Relaxed crystal structures

Zr10Al3Sb3 (P-62m), relaxed in PBEsol:
{"group": "P-62m", "cell": {"a": 8.304, "c": 5.643}, "sites": [["Zr", "3f", 0.2484, 0, 0], ["Zr", "3g", 0.7566, 0, 0.5], ["Zr", "4h", "1/3", "2/3", 0.2432], ["Al", "3f", 0.6099, 0, 0], ["Sb", "3g", 0.3969, 0, 0.5]]}

Zr2C (R-3m), relaxed in r2SCAN:
{"group": "R-3m", "cell": {"a": 3.339, "c": 16.161}, "sites": [["Zr", "6c", 0, 0, 0.2559], ["C", "3a", 0, 0, 0]]}
